Relaxed crystal structures

RuAu3P3 (P-31m), relaxed in r2SCAN+rVV10:
{"group": "P-31m", "cell": {"a": 5.038, "c": 10.258}, "sites": [["Ru", "2c", "1/3", "2/3", 0], ["Au", "6k", 0.3383, 0, 0.384], ["P", "6k", 0.2691, 0, 0.1499]]}

RuAu3P3 (Pmn21), relaxed in r2SCAN+rVV10:
{"group": "Pmn2_1", "cell": {"a": 2.956, "b": 14.962, "c": 5.179}, "sites": [["Ru", "2a", 0, 0.0982, 0], ["P", "2a", 0, 0.2506, 0.1243], ["P", "2a", 0, 0.8575, 0.1682], ["P", "2a", 0, 0.9514, 0.8364], ["Au", "2a", 0, 0.707, -0.0204], ["Au", "2a", 0, 0.381, 0.8695], ["Au", "2a", 0, 0.459, 0.3695]]}

RuAu3P3 (P-1), relaxed in r2SCAN+rVV10:
{"group": "P-1", "cell": {"a": 26.985, "b": 5.876, "c": 5.819, "alpha": 89.99, "beta": 91.85, "gamma": 86.87}, "sites": [["Ru", "2i", 0.0467, 0.9888, 0.1274], ["Ru", "2i", 0.0467, 0.4878, 0.6274], ["Ru", "2i", 0.14, 0.9592, 0.3838], ["Ru", "2i", 0.14, 0.4706, 0.8837], ["P", "2i", 0.0313, 0.3665, 0.2471], ["P", "2i", 0.0313, 0.1178, 0.7471], ["P", "2i", 0.0624, 0.6117, 0.0072], ["P", "2i", 0.0624, 0.857, 0.5073], ["P", "2i", 0.1239, 0.3337, 0.5102], ["P", "2i", 0.124, 0.1041, 1.0102], ["P", "2i", 0.1581, 0.5741, 0.2696], ["P", "2i", 0.1583, 0.8466, 0.7697], ["P", "2i", 0.222, 0.0331, 0.2741], ["P", "2i", 0.2219, 0.3559, 0.7739], ["P", "2i", 0.2301, 0.3884, 0.3825], ["P", "2i", 0.2303, 0.9968, 0.8825], ["Au", "2i", 0.3088, 0.9316, 0.3557], ["Au", "2i", 0.3085, 0.4175, 0.855], ["Au", "2i", 0.3137, 0.4476, 0.344], ["Au", "2i", 0.314, 0.8966, 0.8452], ["Au", "2i", 0.3864, 0.1559, 0.6095], ["Au", "2i", 0.3884, 0.6536, 0.6078], ["Au", "2i", 0.3864, 0.1535, 0.1089], ["Au", "2i", 0.3885, 0.6514, 0.108], ["Au", "2i", 0.4624, 0.8873, 0.3689], ["Au", "2i", 0.463, 0.3827, 0.3702], ["Au", "2i", 0.4624, 0.8856, 0.87], ["Au", "2i", 0.463, 0.3824, 0.8689]]}

RuAu3P3 (P21), relaxed in r2SCAN+rVV10:
{"group": "P2_1", "cell": {"a": 5.17, "b": 5.824, "c": 30.123, "beta": 86.47}, "sites": [["Ru", "2a", 0.2416, 0.5001, 0.0235], ["Ru", "2a", 0.7239, 0.0001, 0.0725], ["Ru", "2a", 0.2078, 0.5, 0.1173], ["Ru", "2a", 0.689, 0, 0.1694], ["P", "2a", 0.4055, 0.1255, 0.0243], ["P", "2a", 0.077, 0.8747, 0.0243], ["P", "2a", 0.8872, 0.3743, 0.0712], ["P", "2a", 0.5616, 0.6259, 0.0712], ["P", "2a", 0.3696, 0.1259, 0.121], ["P", "2a", 0.0433, 0.8742, 0.1211], ["P", "2a", 0.8603, 0.3802, 0.1663], ["P", "2a", 0.5205, 0.6199, 0.1662], ["P", "2a", 0.9576, 0.9164, 0.2276], ["P", "2a", 0.378, 0.0841, 0.2275], ["P", "2a", 0.9633, 0.5266, 0.2313], ["P", "2a", 0.3709, 0.4736, 0.2313], ["Au", "2a", 0.888, 0.3836, 0.3072], ["Au", "2a", 0.3978, 0.6196, 0.3069], ["Au", "2a", 0.8839, 0.8946, 0.3078], ["Au", "2a", 0.3908, 0.1089, 0.3078], ["Au", "2a", 0.0313, 0.1311, 0.385], ["Au", "2a", 0.0322, 0.6308, 0.3839], ["Au", "2a", 0.5313, 0.3684, 0.3843], ["Au", "2a", 0.5315, 0.8671, 0.3849], ["Au", "2a", 0.1785, 0.3758, 0.4616], ["Au", "2a", 0.1763, 0.874, 0.4617], ["Au", "2a", 0.6764, 0.1225, 0.4617], ["Au", "2a", 0.6789, 0.6216, 0.4617]]}

RuAu3P3 (P-1), relaxed in r2SCAN+rVV10:
{"group": "P-1", "cell": {"a": 27.15, "b": 5.812, "c": 5.797, "alpha": 90.02, "beta": 92.68, "gamma": 86.64}, "sites": [["Ru", "2i", 0.0463, 0.9775, 0.1332], ["Ru", "2i", 0.0463, 0.497, 0.6331], ["Ru", "2i", 0.2161, 0.4519, 1.0368], ["Ru", "2i", 0.2162, 0.9294, 0.5374], ["P", "2i", 0.0302, 0.353, 0.2564], ["P", "2i", 0.0302, 0.1305, 0.7563], ["P", "2i", 0.0668, 0.5833, 0.0215], ["P", "2i", 0.0668, 0.88, 0.5214], ["P", "2i", 0.1259, 0.034, 0.0298], ["P", "2i", 0.126, 0.3969, 0.5296], ["P", "2i", 0.1396, 0.3944, 0.1343], ["P", "2i", 0.1397, 0.0291, 0.6341], ["P", "2i", 0.1993, 0.843, 0.1489], ["P", "2i", 0.1994, 0.5474, 0.6486], ["P", "2i", 0.2329, 0.0775, 0.9101], ["P", "2i", 0.2334, 0.2951, 0.4089], ["Au", "2i", 0.3102, 0.425, 0.8294], ["Au", "2i", 0.3104, 0.9273, 0.3299], ["Au", "2i", 0.3113, 0.9082, 0.8308], ["Au", "2i", 0.3102, 0.4455, 0.3317], ["Au", "2i", 0.3864, 0.1555, 0.0978], ["Au", "2i", 0.3868, 0.6539, 0.1016], ["Au", "2i", 0.3865, 0.1571, 0.5971], ["Au", "2i", 0.3871, 0.6562, 0.6013], ["Au", "2i", 0.4624, 0.8859, 0.3663], ["Au", "2i", 0.4622, 0.3855, 0.3661], ["Au", "2i", 0.462, 0.8854, 0.8663], ["Au", "2i", 0.4624, 0.3842, 0.8669]]}

RuP3 (C2/c), relaxed in r2SCAN+rVV10:
{"group": "C2/c", "cell": {"a": 14.423, "b": 5.832, "c": 5.808, "beta": 85.21}, "sites": [["Ru", "8f", 0.8374, 0.7399, 0.1045], ["P", "8f", 0.8064, 0.1103, 0.2379], ["P", "8f", 0.876, 0.3502, 0.981], ["P", "8f", 0.987, 0.8187, 0.9516]]}

RuAu3P3 (Pm), relaxed in r2SCAN+rVV10:
{"group": "Pm", "cell": {"a": 5.054, "b": 3.05, "c": 29.737, "beta": 92.83}, "sites": [["Ru", "1a", 0.049, 0, 0.1471], ["Ru", "1b", 0.5264, 0.5, 0.0471], ["Ru", "1a", 0.9977, 0, 0.9486], ["Ru", "1b", 0.4621, 0.5, 0.8486], ["P", "1b", 0.7246, 0.5, 0.165], ["P", "1b", 0.3683, 0.5, 0.1195], ["P", "1a", 0.8695, 0, 0.0721], ["P", "1a", 0.1861, 0, 0.0223], ["P", "1b", 0.6718, 0.5, 0.9734], ["P", "1b", 0.3263, 0.5, 0.9235], ["P", "1a", 0.7976, 0, 0.8762], ["P", "1a", 0.1273, 0, 0.8307], ["P", "1a", 0.2501, 0, 0.2227], ["P", "1b", 0.5513, 0.5, 0.2308], ["P", "1b", 0.6194, 0.5, 0.7729], ["P", "1a", 0.9162, 0, 0.7648], ["Au", "1a", 0.1834, 0, 0.3045], ["Au", "1b", 0.7031, 0.5, 0.3075], ["Au", "1a", 0.5522, 0, 0.3826], ["Au", "1b", 1.0578, 0.5, 0.3827], ["Au", "1a", 0.9182, 0, 0.4596], ["Au", "1b", 0.4192, 0.5, 0.4596], ["Au", "1a", 0.2833, 0, 0.5357], ["Au", "1b", 0.7823, 0.5, 0.5364], ["Au", "1a", 0.6439, 0, 0.6136], ["Au", "1b", 0.1494, 0.5, 0.6122], ["Au", "1a", 1.0187, 0, 0.6879], ["Au", "1b", 0.5013, 0.5, 0.6913]]}

RuAu3P3 (P21/m), relaxed in r2SCAN+rVV10:
{"group": "P2_1/m", "cell": {"a": 4.976, "b": 3.19, "c": 72.228, "beta": 88.66}, "sites": [["Ru", "2e", 0.6477, 0.25, 0.0319], ["Ru", "2e", 0.1342, 0.75, 0.0733], ["Ru", "2e", 0.7982, 0.25, 0.1373], ["Ru", "2e", 0.2747, 0.75, 0.1783], ["Ru", "2e", 0.7531, 0.25, 0.2193], ["P", "2e", 0.8506, 0.25, 0.0027], ["P", "2e", 0.3246, 0.75, 0.0249], ["P", "2e", 0.9676, 0.75, 0.0431], ["P", "2e", 0.462, 0.25, 0.0623], ["P", "2e", 0.8065, 0.25, 0.0805], ["P", "2e", 0.3177, 0.75, 0.1027], ["P", "2e", 0.6134, 0.25, 0.1081], ["P", "2e", 0.1265, 0.75, 0.1305], ["P", "2e", 0.471, 0.75, 0.1488], ["P", "2e", 0.9493, 0.25, 0.1684], ["P", "2e", 0.6014, 0.25, 0.1885], ["P", "2e", 0.0818, 0.75, 0.2079], ["P", "2e", 0.428, 0.75, 0.2263], ["P", "2e", 0.9265, 0.25, 0.2501], ["P", "2e", 0.2223, 0.75, 0.2533], ["Au", "2e", 0.8283, 0.25, 0.2835], ["Au", "2e", 0.3488, 0.75, 0.2845], ["Au", "2e", 0.1775, 0.25, 0.315], ["Au", "2e", 0.6826, 0.75, 0.3151], ["Au", "2e", 0.5245, 0.25, 0.346], ["Au", "2e", 0.0248, 0.75, 0.346], ["Au", "2e", 0.8697, 0.25, 0.3768], ["Au", "2e", 0.3696, 0.75, 0.3768], ["Au", "2e", 0.215, 0.25, 0.4076], ["Au", "2e", 0.7149, 0.75, 0.4076], ["Au", "2e", 0.5601, 0.25, 0.4384], ["Au", "2e", 0.06, 0.75, 0.4384], ["Au", "2e", 0.9049, 0.25, 0.4692], ["Au", "2e", 0.4049, 0.75, 0.4692], ["Au", "2e", 0.25, 0.25, 0.5]]}

RuAu3P3 (P-1), relaxed in r2SCAN+rVV10:
{"group": "P-1", "cell": {"a": 33.005, "b": 5.866, "c": 5.912, "alpha": 89.76, "beta": 92.56, "gamma": 87.15}, "sites": [["Ru", "1a", 0, 0, 0], ["Ru", "1g", 0, 0.5, 0.5], ["Ru", "2i", 0.0761, -0.0207, 0.2603], ["Ru", "2i", 0.0764, 0.4792, 0.7585], ["Ru", "2i", 0.1521, -0.0431, 0.5199], ["Ru", "2i", 0.1518, 0.4634, 1.0188], ["P", "2i", 0.0125, 0.6229, 0.8786], ["P", "2i", 0.0123, 0.8704, 0.3793], ["P", "2i", 0.0639, 0.3568, 0.3809], ["P", "2i", 0.0639, 0.1077, 0.8797], ["P", "2i", 0.0884, 0.6023, 0.1382], ["P", "2i", 0.0888, 0.8491, 0.639], ["P", "2i", 0.1406, 0.3296, 0.6464], ["P", "2i", 0.139, 0.0954, 0.147], ["P", "2i", 0.167, 0.5717, 0.4011], ["P", "2i", 0.1672, 0.8422, 0.9061], ["P", "2i", 0.2185, 0.0221, 0.4238], ["P", "2i", 0.2294, 0.3927, 0.4282], ["P", "2i", 0.2181, 0.3407, 0.9568], ["P", "2i", 0.2265, 0.9766, 1.0436], ["P", "2i", 0.265, 0.4519, 0.7365], ["Au", "2i", 0.2964, 0.9038, 0.0973], ["Au", "2i", 0.2817, -0.1401, 0.5907], ["Au", "2i", 0.2844, 0.4283, 0.186], ["Au", "2i", 0.3518, 0.683, 0.8347], ["Au", "2i", 0.3317, 0.2155, 0.8095], ["Au", "2i", 0.3502, 0.1567, 0.3533], ["Au", "2i", 0.352, 0.6515, 0.3554], ["Au", "2i", 0.4073, 0.3928, 0.096], ["Au", "2i", 0.4095, 0.9071, 0.1004], ["Au", "2i", 0.4095, 0.3906, 0.6139], ["Au", "2i", 0.4106, 0.905, 0.6063], ["Au", "2i", 0.47, 0.1363, 0.3675], ["Au", "2i", 0.4688, 0.6294, 0.3665], ["Au", "2i", 0.4706, 0.1344, 0.8689], ["Au", "2i", 0.4695, 0.6318, 0.8687]]}

RuAu3P3 (P1), relaxed in r2SCAN+rVV10:
{"group": "P1", "cell": {"a": 5.042, "b": 6.139, "c": 29.659, "alpha": 90, "beta": 92.69, "gamma": 90}, "sites": [["Ru", "1a", 0.049, 0.021, 0.1471], ["Ru", "1a", 0.0487, 0.4796, 0.1472], ["Ru", "1a", 0.5288, 0.2505, 0.047], ["Ru", "1a", 0.5291, 0.7504, 0.0475], ["Ru", "1a", 1.0017, 0.0005, 0.9483], ["Ru", "1a", 1.0017, 0.5005, 0.9489], ["Ru", "1a", 0.4663, 0.2713, 0.8486], ["Ru", "1a", 0.4668, 0.73, 0.8487], ["P", "1a", 0.7189, 0.2502, 0.1661], ["P", "1a", 0.7309, 0.7503, 0.1639], ["P", "1a", 0.3706, 0.2504, 0.1195], ["P", "1a", 0.3631, 0.7504, 0.1208], ["P", "1a", 0.8717, 0.0034, 0.0723], ["P", "1a", 0.8712, 0.4973, 0.0726], ["P", "1a", 0.1896, 0.0002, 0.022], ["P", "1a", 0.1893, 0.5007, 0.0227], ["P", "1a", 0.6755, 0.2502, 0.9731], ["P", "1a", 0.6763, 0.7507, 0.9738], ["P", "1a", 0.33, 0.2537, 0.9232], ["P", "1a", 0.3307, 0.7475, 0.9235], ["P", "1a", 0.7954, 0.0006, 0.875], ["P", "1a", 0.8036, 0.5006, 0.8764], ["P", "1a", 0.1393, 0.0006, 0.8319], ["P", "1a", 0.1261, 0.5008, 0.8298], ["P", "1a", 0.2486, 0.0007, 0.2228], ["P", "1a", 0.2488, 0.4999, 0.2228], ["P", "1a", 0.5472, 0.2502, 0.232], ["P", "1a", 0.5516, 0.7504, 0.2297], ["P", "1a", 0.6247, 0.2514, 0.773], ["P", "1a", 0.6244, 0.7505, 0.7731], ["P", "1a", 0.9237, 0.0008, 0.7661], ["P", "1a", 0.9184, 0.5011, 0.7639], ["Au", "1a", 0.1806, -0.002, 0.3045], ["Au", "1a", 0.1809, 0.5013, 0.3046], ["Au", "1a", 0.7038, 0.2496, 0.3082], ["Au", "1a", 0.6978, 0.7498, 0.3069], ["Au", "1a", 0.5512, -0.0014, 0.3828], ["Au", "1a", 0.551, 0.5006, 0.3828], ["Au", "1a", 0.0585, 0.2494, 0.383], ["Au", "1a", 0.0543, 0.7498, 0.3827], ["Au", "1a", 0.9184, -0.0004, 0.4598], ["Au", "1a", 0.9188, 0.4994, 0.4597], ["Au", "1a", 0.4204, 0.2498, 0.4597], ["Au", "1a", 0.4187, 0.7492, 0.4597], ["Au", "1a", 0.2859, -0.0005, 0.5356], ["Au", "1a", 0.2852, 0.4993, 0.5359], ["Au", "1a", 0.7846, 0.2496, 0.5365], ["Au", "1a", 0.7843, 0.7492, 0.5364], ["Au", "1a", 0.6488, -0.0011, 0.6137], ["Au", "1a", 0.6469, 0.4997, 0.6137], ["Au", "1a", 0.1535, 0.2475, 0.6122], ["Au", "1a", 0.1533, 0.7509, 0.6123], ["Au", "1a", 0.0229, -0.0008, 0.6887], ["Au", "1a", 0.0264, 0.4987, 0.6874], ["Au", "1a", 0.5069, 0.2479, 0.6914], ["Au", "1a", 0.5067, 0.7503, 0.6915]]}

RuAu3P3 (P21/c), relaxed in r2SCAN+rVV10:
{"group": "P2_1/c", "cell": {"a": 27.412, "b": 5.846, "c": 5.81, "beta": 94.26}, "sites": [["Ru", "4e", 0.0461, -0.0006, 0.396], ["Ru", "4e", 0.1381, 0.0057, 0.1858], ["Au", "4e", 0.3045, 0.5077, 0.7968], ["Au", "4e", 0.3097, 0.0241, 0.8093], ["Au", "4e", 0.3817, 0.749, 0.082], ["Au", "4e", 0.3834, 0.2486, 0.084], ["Au", "4e", 0.4571, -0.0004, 0.8593], ["Au", "4e", 0.457, 0.5029, 0.8604], ["P", "4e", 0.0308, 0.6254, 0.2685], ["P", "4e", 0.0616, 0.1272, 0.0239], ["P", "4e", 0.1222, 0.635, 0.0512], ["P", "4e", 0.1561, 0.1137, 0.809], ["P", "4e", 0.2189, 0.5878, 0.8356], ["P", "4e", 0.2271, 0.5535, 0.2316]]}
